Relaxed structures from a DFT study of an N dangling bond (backed by two Al and one Ga) near the interface of Si3N4 on the polar faces of Al0.25Ga0.75N

They can include metastable forms and reference structures, such as a clean host or a free molecule. Learned potentials proposed many of the starting structures, and made any amorphous part.

A reaction's end (Al20Ga55H22N146Si50, charge +1), relaxed in r2SCAN:
293
Lattice="11.4786 0 0 -0.4415 11.4701 0 -0.3003 -0.2072 23.7841" pbc="T T T"
N 10.203 1.204 0.458
N 0.047 6.627 0.532
N 9.176 4.41 0.681
N 6.996 1.971 0.762
N 3.834 2.711 0.831
N 0.754 3.522 0.835
N 6.095 5.021 0.768
N 2.122 8.896 0.84
N 10.566 9.678 0.802
N 4.305 11.075 0.77
N 1.636 0.408 0.932
N 3.105 5.801 0.927
N 8.31 7.351 0.916
N 5.242 8.036 0.898
N 7.477 10.407 0.963
Ga 8.74 2.498 1.248
Ga 10.162 7.836 1.34
Al 9.253 10.984 1.306
Ga 6.537 0.276 1.428
Ga 3.357 0.893 1.439
Al 0.413 1.678 1.351
Ga 5.691 3.178 1.395
Ga 10.956 4.863 1.405
Ga 1.802 7.044 1.376
Al 0.854 10.189 1.44
Ga 2.586 4.097 1.46
Ga 7.832 5.548 1.475
Al 4.763 6.262 1.451
Ga 6.981 8.621 1.533
Ga 3.901 9.327 1.494
N 8.792 2.511 3.245
N 9.228 10.933 3.211
N 0.361 1.751 3.263
N 5.666 3.314 3.349
N 10.966 4.843 3.31
N 10.104 7.841 3.281
N 0.865 10.075 3.332
N 6.531 0.201 3.362
N 3.492 0.951 3.379
N 2.579 4.054 3.401
N 7.827 5.539 3.381
N 4.826 6.323 3.367
N 1.738 7.108 3.366
N 6.952 8.607 3.434
N 3.9 9.316 3.414
Ga 1.688 0.447 3.931
Ga 10.102 1.238 3.939
Ga 6.999 2.009 3.937
Al 3.044 5.825 3.932
Ga 10.549 9.649 3.932
Ga 3.906 2.75 3.989
Ga 0.809 3.514 3.968
Ga 9.207 4.279 3.961
Al 6.085 5.049 3.98
Ga -0.028 6.605 3.994
Ga 8.333 7.339 3.98
Al 5.218 8.073 4.012
Al 2.142 8.851 4.001
Ga 7.457 10.428 3.966
Ga 4.345 11.14 4.034
N 3 5.841 5.85
N 1.695 0.459 5.893
N 10.099 1.223 5.887
N 6.99 1.954 5.899
N 3.897 2.748 5.926
N 0.777 3.541 5.918
N 9.255 4.295 5.902
N 6.106 5.038 5.859
N -0.03 6.557 5.938
N 8.338 7.358 5.908
N 5.195 8.127 5.887
N 2.167 8.849 5.896
N 10.536 9.649 5.876
N 7.425 10.452 5.912
N 4.371 11.126 5.98
Al 6.549 0.209 6.532
Ga 8.764 2.494 6.516
Ga 5.67 3.255 6.538
Ga 2.571 4.048 6.526
Al 10.985 4.799 6.525
Ga 7.874 5.554 6.499
Ga 4.776 6.317 6.521
Al 1.723 7.093 6.496
Ga 10.115 7.872 6.535
Ga 6.978 8.641 6.506
Al 3.896 9.363 6.525
Ga 9.212 10.914 6.543
Ga 3.456 0.962 6.566
Ga 0.386 1.736 6.562
Ga 0.834 10.143 6.552
N 6.538 0.213 8.432
N 10.994 4.789 8.418
N 7.828 5.552 8.431
N 1.727 7.094 8.381
N 6.947 8.624 8.446
N 3.924 9.328 8.412
N 3.424 1 8.525
N 0.418 1.699 8.528
N 8.759 2.5 8.454
N 5.633 3.281 8.491
N 2.612 4.004 8.483
N 4.829 6.314 8.476
N 10.107 7.91 8.472
N 0.848 10.191 8.521
N 9.213 10.914 8.491
Ga 9.201 4.31 9.03
Ga -0.038 6.601 9.028
Ga 8.316 7.358 9.016
Al 5.223 8.089 9.03
Ga 10.089 1.234 9.112
Ga 6.982 1.995 9.093
Al 3.9 2.755 9.104
Ga 0.843 3.516 9.135
Al 6.108 5.031 9.05
Ga 3.022 5.813 9.091
Ga 2.155 8.856 9.113
Ga 7.429 10.407 9.084
Ga 4.311 11.132 9.066
Al 1.719 0.453 9.171
Ga 10.56 9.692 9.189
N 6.128 5.001 10.943
N -0.018 6.643 10.95
N 8.343 7.382 10.923
N 5.211 8.087 10.916
N 3.903 2.764 11.003
N 9.194 4.313 10.952
N 2.965 5.841 11.037
N 7.431 10.411 11.044
N 4.262 11.049 11.005
N 1.689 0.456 11.098
N 10.069 1.296 11.055
N 7.039 1.979 11.063
N 0.818 3.496 11.133
N 2.179 8.806 11.079
N 10.558 9.755 11.207
Ga 10.966 4.867 11.525
Ga 6.465 0.166 11.587
Al 8.786 2.579 11.579
Ga 5.67 3.23 11.628
Ga 7.86 5.62 11.58
Ga 4.783 6.272 11.553
Ga 10.098 7.902 11.599
Ga 6.982 8.598 11.561
Al 3.927 9.268 11.604
Ga 3.479 0.97 11.71
Al 0.352 1.708 11.657
Al 1.67 7.07 11.674
Ga 2.604 4.058 11.78
Ga 9.131 11.026 11.753
Ga 0.943 10.118 11.863
H 0.225 1.514 13.236
H 3.742 1.134 13.294
N 6.09 0.004 13.418
N 8.938 2.948 13.387
N 10.789 5.204 13.452
N 8.07 5.774 13.496
N 5.005 6.112 13.451
N 1.392 7.152 13.548
N 9.989 7.823 13.494
N 6.976 8.288 13.451
N 4.054 8.695 13.556
N 5.573 3.145 13.724
N 2.951 4.277 13.656
N 9.017 0.001 13.803
N 1.572 9.834 13.813
H 6.546 3.393 13.942
H -0.019 4.539 13.869
Si 9.143 4.569 13.931
H 4.258 9.631 13.946
Si 8.392 7.418 13.999
Si 5.484 7.62 14.037
Si -0.217 6.845 14.109
Si 4.555 4.657 14.206
H 0.437 2.657 14.292
Si 2.379 8.347 14.311
Si 5.594 1.343 14.434
H 9.316 10.975 14.351
Si 6.952 11.187 14.48
Si 8.83 1.724 14.564
N 0.548 3.39 15.007
N 7.25 1.386 15.143
Si 2.17 3.9 15.114
Si 0.892 10.61 15.102
N 1.52 0.812 15.373
N 10.665 10.655 15.528
N 9.197 4.328 15.602
N 3.366 2.743 15.71
N 8.46 7.862 15.711
N 4.65 0.465 15.768
N 10.085 1.843 15.773
N 5.682 7.656 15.753
N 6.584 10.182 15.789
N 4.71 4.84 15.942
N -0.386 6.799 15.867
Si 10.61 3.464 16.024
N 2.8 8.052 16.007
Si -0.105 0.818 16.125
Si 3.018 1.181 16.139
H 9.042 5.128 16.199
N 1.95 5.257 16.243
Si 7.029 8.592 16.281
Si 9.802 7.593 16.739
Si 4.364 7.934 16.742
N 1.28 10.033 16.75
Si 4.538 3.35 16.834
Si 5.259 10.867 16.768
H 6.419 2.066 16.915
Si 3.444 5.399 17.045
Si 0.501 5.759 16.994
Si -0.37 10.208 17.143
Si 2.504 9.173 17.445
N 4.242 9.579 17.39
N 11.068 4.22 17.468
N 5.698 2.37 17.578
H 6.791 6.062 17.697
N 2.589 1.355 17.789
N 10.295 8.926 17.791
N -0.154 0.322 17.859
N 9.39 6.45 17.943
N 6.85 0.123 18.031
N 4.052 6.706 17.951
N 7.081 8.769 18.003
N 3.495 4.013 18.055
H 2.023 0.622 18.189
N 0.608 6.755 18.437
H 8.761 2.146 18.457
Si 7.92 5.995 18.636
Si 7.376 10.365 18.717
Si 2.664 2.741 18.783
Si 10.061 3.895 18.902
Si 5.914 1.283 19
N 9.631 2.216 18.981
N 8.35 4.442 19.199
Si 10.573 6.516 19.209
N 2.102 8.859 19.192
Si 10.357 0.698 19.267
N 8.973 10.68 19.374
Si 6.482 8.138 19.549
Si 10.115 9.312 19.484
Si 4.265 6.275 19.666
N 4.969 -0.063 19.808
N 1.289 3.035 19.817
Si 1.607 7.275 19.788
N 10.921 4.989 19.935
N 3.801 2.313 19.979
N 5.425 4.912 20.021
N 2.56 5.865 20.129
N 7.482 6.879 20.102
N 4.884 7.934 20.122
N 6.391 2.479 20.23
N 9.904 7.781 20.165
N 6.651 9.754 20.167
Si 7.106 4.041 20.291
N 2.134 0.323 20.364
Si 1.707 10.069 20.435
Si 1.122 4.66 20.462
N -0.04 9.893 20.468
Si 3.766 0.754 20.642
Si 4.887 3.379 20.608
Si 4.744 9.736 20.642
Si 1.123 1.607 20.904
N 10.98 0.947 20.995
H -0.393 10.726 20.96
Si 8.707 7.307 21.259
N 0.705 7.378 21.415
H 0.17 8.246 21.375
N 3.124 9.874 21.536
Si 7.186 10.213 21.731
N 8.349 0.326 22.025
N 7.349 4.326 22.031
N 8.181 8.783 22.125
N 0.772 4.837 22.178
N 9.536 6.052 22.221
N 5.513 10.173 22.245
N 4.062 0.948 22.323
N 4.506 3.652 22.267
H 7.576 0.862 22.449
Si 9.819 1.282 22.371
N 1.665 2.304 22.391
N 10.11 3.054 22.375
H 5.48 6.144 22.398
Si -0.147 6.252 22.502
Si 8.95 4.4 22.696
Si 5.763 4.75 22.8
Si 4.022 10.838 22.809
Si 3.419 2.419 22.896
Si 0.377 3.361 22.899
H 8.665 8.876 23.008
H 1.894 8.675 23.603
H 10.421 9.514 23.575
H 7.916 7.128 23.689
H 4.956 7.875 23.661
H 6.886 10.129 23.78

A reaction's end (Al20Ga55H22N146Si50, charge +1), relaxed in r2SCAN:
293
Lattice="11.4786 0 0 -0.4415 11.4701 0 -0.3003 -0.2072 23.7841" pbc="T T T"
N 10.203 1.205 0.458
N 0.047 6.628 0.532
N 9.175 4.41 0.68
N 6.996 1.971 0.762
N 3.833 2.711 0.831
N 0.754 3.522 0.835
N 6.095 5.021 0.767
N 2.122 8.896 0.84
N 10.566 9.679 0.801
N 4.305 11.075 0.77
N 1.635 0.409 0.931
N 3.105 5.801 0.927
N 8.31 7.351 0.916
N 5.242 8.036 0.898
N 7.477 10.407 0.963
Ga 8.74 2.498 1.248
Ga 10.162 7.837 1.34
Al 9.253 10.984 1.305
Ga 6.537 0.276 1.428
Ga 3.357 0.893 1.438
Al 0.413 1.679 1.351
Ga 5.691 3.179 1.395
Ga 10.956 4.863 1.405
Ga 1.802 7.044 1.376
Al 0.854 10.19 1.44
Ga 2.586 4.098 1.459
Ga 7.832 5.548 1.475
Al 4.763 6.262 1.451
Ga 6.981 8.621 1.533
Ga 3.901 9.327 1.494
N 8.792 2.511 3.245
N 9.229 10.933 3.211
N 0.361 1.752 3.263
N 5.666 3.314 3.348
N 10.966 4.844 3.31
N 10.104 7.842 3.281
N 0.865 10.075 3.331
N 6.531 0.201 3.362
N 3.492 0.951 3.378
N 2.579 4.055 3.401
N 7.827 5.539 3.381
N 4.826 6.324 3.367
N 1.738 7.109 3.365
N 6.952 8.607 3.433
N 3.9 9.316 3.414
Ga 1.688 0.447 3.931
Ga 10.102 1.239 3.939
Ga 6.999 2.009 3.936
Al 3.044 5.825 3.932
Ga 10.549 9.649 3.932
Ga 3.905 2.75 3.989
Ga 0.809 3.514 3.968
Ga 9.207 4.279 3.961
Al 6.085 5.049 3.979
Ga -0.028 6.605 3.994
Ga 8.334 7.339 3.98
Al 5.218 8.073 4.012
Al 2.142 8.851 4.001
Ga 7.458 10.428 3.966
Ga 4.345 11.14 4.034
N 3 5.842 5.849
N 1.695 0.459 5.893
N 10.099 1.224 5.887
N 6.99 1.954 5.899
N 3.897 2.748 5.926
N 0.777 3.542 5.918
N 9.255 4.296 5.902
N 6.106 5.039 5.859
N -0.03 6.557 5.938
N 8.338 7.358 5.908
N 5.195 8.127 5.887
N 2.167 8.849 5.896
N 10.537 9.649 5.876
N 7.425 10.452 5.912
N 4.371 11.127 5.98
Al 6.549 0.209 6.532
Ga 8.764 2.494 6.516
Ga 5.67 3.255 6.538
Ga 2.572 4.048 6.526
Al 10.985 4.799 6.525
Ga 7.874 5.554 6.499
Ga 4.776 6.318 6.521
Al 1.723 7.093 6.496
Ga 10.115 7.872 6.534
Ga 6.978 8.641 6.506
Al 3.896 9.363 6.525
Ga 9.212 10.914 6.543
Ga 3.456 0.962 6.566
Ga 0.386 1.736 6.562
Ga 0.834 10.143 6.552
N 6.538 0.213 8.432
N 10.994 4.79 8.418
N 7.829 5.552 8.431
N 1.727 7.095 8.381
N 6.947 8.624 8.446
N 3.924 9.328 8.412
N 3.424 1 8.525
N 0.419 1.699 8.529
N 8.759 2.5 8.454
N 5.633 3.281 8.491
N 2.613 4.005 8.483
N 4.829 6.315 8.475
N 10.108 7.91 8.472
N 0.848 10.191 8.522
N 9.213 10.914 8.491
Ga 9.201 4.31 9.03
Ga -0.038 6.602 9.029
Ga 8.316 7.358 9.016
Al 5.223 8.089 9.03
Ga 10.089 1.234 9.112
Ga 6.982 1.995 9.093
Al 3.9 2.755 9.104
Ga 0.843 3.516 9.135
Al 6.109 5.031 9.05
Ga 3.022 5.813 9.091
Ga 2.155 8.856 9.113
Ga 7.429 10.407 9.084
Ga 4.311 11.133 9.066
Al 1.72 0.453 9.171
Ga 10.56 9.693 9.19
N 6.129 5.001 10.942
N -0.018 6.643 10.95
N 8.343 7.382 10.923
N 5.211 8.088 10.916
N 3.903 2.765 11.003
N 9.194 4.313 10.952
N 2.965 5.841 11.036
N 7.432 10.411 11.043
N 4.262 11.05 11.005
N 1.69 0.457 11.099
N 10.07 1.296 11.055
N 7.04 1.98 11.063
N 0.818 3.496 11.133
N 2.179 8.806 11.079
N 10.559 9.756 11.207
Ga 10.966 4.867 11.525
Ga 6.465 0.166 11.587
Al 8.786 2.579 11.579
Ga 5.671 3.23 11.628
Ga 7.86 5.621 11.58
Ga 4.783 6.272 11.553
Ga 10.098 7.902 11.599
Ga 6.983 8.598 11.561
Al 3.928 9.268 11.605
Ga 3.48 0.97 11.71
Al 0.352 1.709 11.657
Al 1.67 7.071 11.674
Ga 2.603 4.058 11.78
Ga 9.131 11.026 11.754
Ga 0.943 10.118 11.864
H 0.225 1.516 13.236
H 3.753 1.135 13.294
N 6.089 0.001 13.417
N 8.938 2.948 13.386
N 10.79 5.205 13.453
N 8.07 5.774 13.496
N 5.004 6.112 13.451
N 1.392 7.153 13.548
N 9.989 7.823 13.494
N 6.976 8.288 13.451
N 4.054 8.695 13.556
N 5.573 3.145 13.723
N 2.95 4.276 13.655
N 9.016 0.001 13.802
N 1.573 9.835 13.813
H 6.546 3.393 13.941
H -0.019 4.539 13.869
Si 9.143 4.569 13.932
H 4.259 9.631 13.946
Si 8.392 7.418 13.999
Si 5.484 7.62 14.037
Si -0.217 6.845 14.109
Si 4.555 4.657 14.206
H 0.436 2.657 14.29
Si 2.379 8.347 14.311
Si 5.59 1.341 14.431
H 9.315 10.975 14.351
Si 6.951 11.187 14.479
Si 8.828 1.725 14.564
N 0.547 3.39 15.006
N 7.248 1.386 15.14
Si 2.17 3.899 15.114
Si 0.892 10.61 15.102
N 1.52 0.812 15.373
N 10.665 10.655 15.527
N 9.197 4.328 15.602
N 3.366 2.742 15.709
N 8.46 7.862 15.71
N 4.649 0.464 15.767
N 10.084 1.842 15.773
N 5.682 7.656 15.753
N 6.584 10.182 15.788
N 4.71 4.84 15.941
N -0.386 6.799 15.867
Si 10.609 3.464 16.024
N 2.8 8.052 16.007
Si -0.106 0.817 16.124
Si 3.018 1.181 16.139
H 9.044 5.13 16.199
N 1.949 5.257 16.242
Si 7.029 8.592 16.281
Si 9.802 7.593 16.738
Si 4.364 7.933 16.742
N 1.279 10.032 16.749
Si 4.538 3.349 16.833
Si 5.259 10.867 16.767
H 6.417 2.064 16.913
Si 3.444 5.398 17.044
Si 0.501 5.758 16.994
Si -0.371 10.208 17.143
Si 2.504 9.173 17.444
N 4.242 9.578 17.39
N 11.068 4.219 17.467
N 5.697 2.369 17.577
H 6.79 6.061 17.696
N 2.588 1.355 17.789
N 10.295 8.926 17.791
N -0.155 0.322 17.859
N 9.389 6.449 17.942
N 6.85 0.122 18.031
N 4.052 6.706 17.95
N 7.081 8.769 18.002
N 3.495 4.013 18.054
H 2.021 0.623 18.188
N 0.608 6.755 18.436
H 8.761 2.146 18.456
Si 7.92 5.994 18.634
Si 7.376 10.365 18.717
Si 2.664 2.74 18.783
Si 10.06 3.894 18.902
Si 5.914 1.282 18.999
N 9.631 2.215 18.98
N 8.349 4.441 19.199
Si 10.573 6.516 19.208
N 2.102 8.858 19.191
Si 10.357 0.697 19.267
N 8.973 10.679 19.373
Si 6.481 8.137 19.547
Si 10.114 9.311 19.484
Si 4.264 6.275 19.665
N 4.969 -0.064 19.807
N 1.289 3.035 19.817
Si 1.606 7.275 19.788
N 10.92 4.989 19.934
N 3.8 2.313 19.978
N 5.425 4.912 20.02
N 2.559 5.864 20.128
N 7.482 6.879 20.101
N 4.884 7.934 20.121
N 6.391 2.478 20.229
N 9.904 7.781 20.164
N 6.651 9.754 20.166
Si 7.106 4.04 20.29
N 2.133 0.323 20.364
Si 1.707 10.069 20.434
Si 1.121 4.66 20.462
N -0.04 9.893 20.468
Si 3.766 0.753 20.641
Si 4.887 3.378 20.608
Si 4.743 9.736 20.642
Si 1.123 1.607 20.903
N 10.979 0.947 20.995
H -0.394 10.725 20.96
Si 8.706 7.307 21.258
N 0.704 7.378 21.414
H 0.171 8.247 21.375
N 3.124 9.874 21.536
Si 7.186 10.212 21.731
N 8.348 0.325 22.026
N 7.349 4.326 22.031
N 8.181 8.782 22.124
N 0.772 4.837 22.178
N 9.535 6.051 22.22
N 5.513 10.172 22.245
N 4.062 0.948 22.323
N 4.506 3.652 22.267
Si 9.818 1.282 22.371
N 1.664 2.304 22.391
N 10.109 3.054 22.374
H 5.477 6.144 22.398
H 7.576 0.861 22.452
Si -0.147 6.252 22.502
Si 8.95 4.4 22.696
Si 5.762 4.75 22.799
Si 4.023 10.838 22.809
Si 3.419 2.419 22.895
Si 0.376 3.361 22.898
H 8.663 8.874 23.008
H 1.895 8.676 23.602
H 10.42 9.514 23.575
H 7.918 7.126 23.689
H 4.956 7.875 23.661
H 6.886 10.13 23.78

A reaction's end (Al20Ga55H22N146Si50, charge +1), relaxed in r2SCAN:
293
Lattice="11.4786 0 0 -0.4415 11.4701 0 -0.3003 -0.2072 23.7841" pbc="T T T"
N 10.573 0.866 0.149
N 0.049 6.602 0.544
N 9.153 4.453 0.691
N 6.935 2.01 0.772
N 3.801 2.708 0.827
N 0.734 3.509 0.829
N 6.08 5.039 0.763
N 2.154 8.876 0.836
N 10.612 9.612 0.829
N 4.334 11.077 0.773
N 3.105 5.798 0.928
N 8.312 7.41 0.907
N 5.257 8.047 0.9
N 1.691 0.371 0.964
N 7.477 10.451 0.971
Al 9.276 10.881 1.269
Ga 6.544 0.289 1.43
Ga 3.405 0.874 1.448
Al 0.511 1.683 1.356
Ga 8.462 2.784 1.407
Ga 5.61 3.223 1.403
Ga 10.957 4.87 1.409
Ga 7.803 5.649 1.442
Al 4.757 6.282 1.447
Ga 1.799 7.037 1.373
Ga 10.161 7.815 1.351
Al 0.882 10.143 1.441
Ga 2.57 4.104 1.454
Ga 6.987 8.66 1.532
Ga 3.919 9.329 1.493
N 0.362 1.753 3.248
N 9.239 10.942 3.184
N 8.771 2.545 3.281
N 10.965 4.846 3.315
N 10.106 7.835 3.3
N 0.872 10.066 3.336
N 6.534 0.217 3.367
N 3.5 0.956 3.388
N 5.65 3.33 3.356
N 2.57 4.058 3.397
N 7.819 5.562 3.361
N 4.822 6.336 3.365
N 1.74 7.11 3.367
N 6.952 8.627 3.437
N 3.904 9.324 3.416
Ga 1.695 0.436 3.928
Ga 10.104 1.237 3.921
Al 3.043 5.83 3.933
Ga 10.555 9.646 3.93
Ga 6.96 2.014 3.972
Ga 3.891 2.758 4.001
Ga 0.804 3.52 3.973
Ga 9.208 4.33 3.985
Al 6.081 5.067 3.98
Ga -0.023 6.61 4.004
Ga 8.331 7.357 3.985
Al 5.221 8.084 4.014
Al 2.149 8.848 4.006
Ga 7.463 10.443 3.965
Ga 4.349 11.141 4.043
N 1.695 0.461 5.888
N 10.096 1.232 5.868
N 6.984 1.962 5.914
N 3.895 2.752 5.933
N 0.774 3.543 5.917
N 9.253 4.309 5.912
N 6.108 5.045 5.858
N 3.001 5.843 5.85
N -0.026 6.559 5.945
N 8.337 7.364 5.912
N 5.197 8.132 5.889
N 2.17 8.85 5.9
N 10.537 9.655 5.873
N 7.428 10.462 5.91
N 4.374 11.13 5.985
Al 6.55 0.211 6.542
Ga 8.765 2.501 6.518
Ga 5.665 3.267 6.549
Ga 2.569 4.052 6.534
Al 10.988 4.805 6.534
Ga 7.869 5.566 6.511
Ga 4.776 6.324 6.525
Al 1.726 7.095 6.502
Ga 10.116 7.877 6.537
Ga 6.98 8.649 6.51
Al 3.899 9.365 6.531
Ga 9.215 10.92 6.543
Ga 3.456 0.964 6.572
Ga 0.385 1.737 6.56
Ga 0.835 10.144 6.554
N 6.541 0.214 8.437
N 10.997 4.79 8.421
N 7.83 5.555 8.437
N 1.731 7.095 8.384
N 6.95 8.627 8.447
N 3.927 9.329 8.414
N 3.426 1 8.526
N 0.42 1.699 8.524
N 8.762 2.501 8.451
N 5.633 3.285 8.496
N 2.614 4.005 8.487
N 4.832 6.316 8.477
N 10.111 7.912 8.472
N 0.851 10.191 8.52
N 9.217 10.916 8.487
Ga 9.204 4.312 9.034
Ga -0.034 6.603 9.033
Ga 8.32 7.362 9.021
Al 5.227 8.091 9.035
Ga 10.092 1.234 9.115
Ga 6.985 1.997 9.097
Al 3.901 2.755 9.111
Ga 0.845 3.515 9.141
Al 6.11 5.033 9.059
Ga 3.025 5.814 9.097
Ga 2.159 8.856 9.117
Ga 7.434 10.408 9.089
Ga 4.313 11.133 9.073
Al 1.721 0.452 9.173
Ga 10.564 9.694 9.194
N 6.133 4.999 10.947
N 8.349 7.38 10.925
N 5.217 8.086 10.918
N 3.907 2.762 11.006
N 9.198 4.311 10.951
N 2.97 5.838 11.039
N -0.013 6.64 10.951
N 7.437 10.409 11.045
N 4.267 11.047 11.008
N 1.692 0.453 11.095
N 10.073 1.293 11.053
N 7.043 1.978 11.062
N 0.822 3.491 11.135
N 2.185 8.802 11.079
N 10.563 9.753 11.207
Ga 10.971 4.864 11.529
Ga 6.47 0.165 11.591
Al 8.79 2.577 11.579
Ga 5.675 3.227 11.635
Ga 7.865 5.619 11.585
Ga 4.788 6.271 11.559
Ga 10.104 7.899 11.605
Ga 6.989 8.595 11.566
Al 3.933 9.265 11.611
Ga 3.48 0.966 11.716
Al 0.356 1.703 11.659
Al 1.675 7.067 11.678
Ga 2.609 4.055 11.787
Ga 9.135 11.023 11.761
Ga 0.95 10.113 11.867
H 0.226 1.503 13.235
H 3.729 1.123 13.293
N 6.099 0.003 13.42
N 8.943 2.943 13.382
N 10.797 5.196 13.454
N 8.079 5.768 13.498
N 5.014 6.107 13.453
N 1.4 7.143 13.549
N 9.999 7.815 13.496
N 6.986 8.282 13.452
N 4.066 8.687 13.557
N 5.584 3.139 13.726
N 2.96 4.274 13.658
N 9.026 -0.009 13.797
N 1.592 9.824 13.803
H 6.557 3.39 13.94
H -0.011 4.531 13.871
Si 9.149 4.562 13.934
Si 8.401 7.413 14.005
Si 5.496 7.615 14.042
H 4.266 9.623 13.951
Si -0.208 6.836 14.115
Si 4.564 4.654 14.21
H 0.452 2.652 14.288
Si 2.392 8.335 14.313
H 9.328 10.967 14.346
Si 5.613 1.34 14.444
Si 6.963 11.177 14.482
Si 8.842 1.717 14.558
N 0.56 3.384 15.003
N 7.267 1.379 15.144
Si 2.181 3.895 15.119
Si 0.913 10.6 15.093
N 1.542 0.802 15.358
N 10.684 10.642 15.504
N 9.203 4.313 15.603
N 3.382 2.739 15.708
N 8.469 7.852 15.712
N 4.666 0.463 15.768
N 10.103 1.831 15.755
N 5.693 7.649 15.755
N 6.594 10.172 15.787
N 4.72 4.838 15.942
N -0.378 6.784 15.869
Si 10.621 3.452 16.021
N 2.812 8.038 16.006
Si -0.087 0.804 16.101
Si 3.034 1.176 16.134
H 9.045 5.108 16.206
N 1.957 5.247 16.25
Si 7.039 8.582 16.29
Si 9.81 7.578 16.744
Si 4.376 7.926 16.747
N 1.292 10.021 16.738
Si 4.554 3.347 16.834
Si 5.271 10.86 16.771
H 6.435 2.063 16.923
Si 3.453 5.393 17.049
Si 0.505 5.746 17.002
Si -0.362 10.193 17.125
Si 2.512 9.161 17.444
N 4.247 9.573 17.386
N 11.074 4.207 17.464
N 5.714 2.371 17.583
H 6.801 6.053 17.707
N -0.134 0.315 17.825
N 2.603 1.35 17.782
N 10.313 8.911 17.781
N 9.396 6.432 17.943
N 6.856 0.117 18.026
N 4.059 6.699 17.954
N 7.085 8.759 18.005
N 3.512 4.007 18.055
H 2.039 0.615 18.182
H 8.755 2.143 18.395
N 0.606 6.734 18.447
Si 7.926 5.999 18.653
Si 7.375 10.354 18.721
Si 2.683 2.734 18.778
N 9.618 2.204 18.933
Si 10.05 3.887 18.89
Si 5.924 1.274 19.002
Si 10.356 0.688 19.205
N 8.346 4.433 19.2
Si 10.565 6.505 19.224
N 2.107 8.843 19.187
N 8.985 10.669 19.325
Si 10.117 9.295 19.48
Si 6.5 8.125 19.567
Si 4.271 6.277 19.672
N 4.987 -0.063 19.813
N 1.309 3.034 19.806
Si 1.605 7.264 19.791
N 10.918 4.966 19.934
N 3.806 2.3 19.983
N 5.423 4.899 20.03
N 2.564 5.857 20.135
N 7.5 6.869 20.113
N 4.894 7.922 20.127
N 6.401 2.469 20.245
N 9.907 7.772 20.169
N 6.644 9.754 20.166
Si 7.097 4.05 20.288
N 2.145 0.314 20.352
Si 1.718 10.059 20.426
Si 1.123 4.652 20.456
N -0.028 9.887 20.451
Si 3.775 0.737 20.644
Si 4.889 3.364 20.617
Si 4.783 9.732 20.649
N 10.988 0.962 20.904
Si 1.132 1.602 20.864
H -0.386 10.716 20.937
Si 8.699 7.393 21.32
N 0.704 7.36 21.424
H 0.16 8.223 21.381
N 3.139 9.875 21.528
H 7.529 0.947 21.848
Si 7.26 10.109 21.759
N 8.341 0.325 21.929
N 7.327 4.327 22.037
Si 9.807 1.25 22.223
N 0.758 4.807 22.177
N 9.539 6.032 22.225
N 8.23 8.779 22.179
N 4.063 0.938 22.33
N 4.49 3.645 22.273
N 5.534 10.146 22.257
N 1.636 2.268 22.387
N 10.059 3.015 22.403
H 5.445 6.152 22.393
Si -0.164 6.229 22.496
Si 8.932 4.41 22.675
Si 5.741 4.761 22.786
Si 4.053 10.825 22.8
Si 3.401 2.405 22.885
Si 0.346 3.33 22.885
H 1.92 8.656 23.598
H 10.259 9.355 23.589
H 11.084 0.061 23.693
H 7.967 7.372 23.68
H 4.981 7.899 23.662
H 6.928 10.145 23.779
